Relaxed crystal structures

Y3WO7 (C2221), relaxed in r2SCAN:
{"group": "C222_1", "cell": {"a": 7.406, "b": 10.455, "c": 7.411}, "sites": [["Y", "4a", -0.0088, 0, 0], ["Y", "8c", 0.2333, 0.2659, 0.7485], ["W", "4a", 0.4996, 0, 0], ["O", "4b", 0, 0.1311, 0.25], ["O", "4b", 0, 0.5735, 0.25], ["O", "4b", 0, 0.864, 0.25], ["O", "8c", 0.2002, 0.378, 0.0269], ["O", "8c", 0.195, 0.3767, 0.4703]]}

Y5Pt2O12 (C2/m), relaxed in r2SCAN:
{"group": "C2/m", "cell": {"a": 12.388, "b": 5.925, "c": 7.18, "beta": 107.06}, "sites": [["Y", "2a", 0, 0, 0], ["Y", "4i", 0.2991, 0, 0.1391], ["Y", "4i", 0.3058, 0, 0.6666], ["Pt", "4h", 0, 0.2479, 0.5], ["O", "4i", 0.0003, 0, 0.3179], ["O", "4i", 0.4997, 0, 0.3128], ["O", "8j", 0.1514, 0.249, 0.0726], ["O", "8j", 0.1671, 0.2636, 0.5857]]}

Y2Ge2O7 (P41212), relaxed in r2SCAN:
{"group": "P4_12_12", "cell": {"a": 6.814, "c": 12.411}, "sites": [["Y", "8b", 0.8757, 0.3527, 0.135], ["Ge", "8b", 0.9007, 0.1527, 0.6196], ["O", "4a", 0.3041, 0.3041, 0], ["O", "8b", 0.0771, 0.9687, 0.6236], ["O", "8b", 0.0627, 0.3381, 0.5714], ["O", "8b", 0.6849, 0.143, 0.545]]}
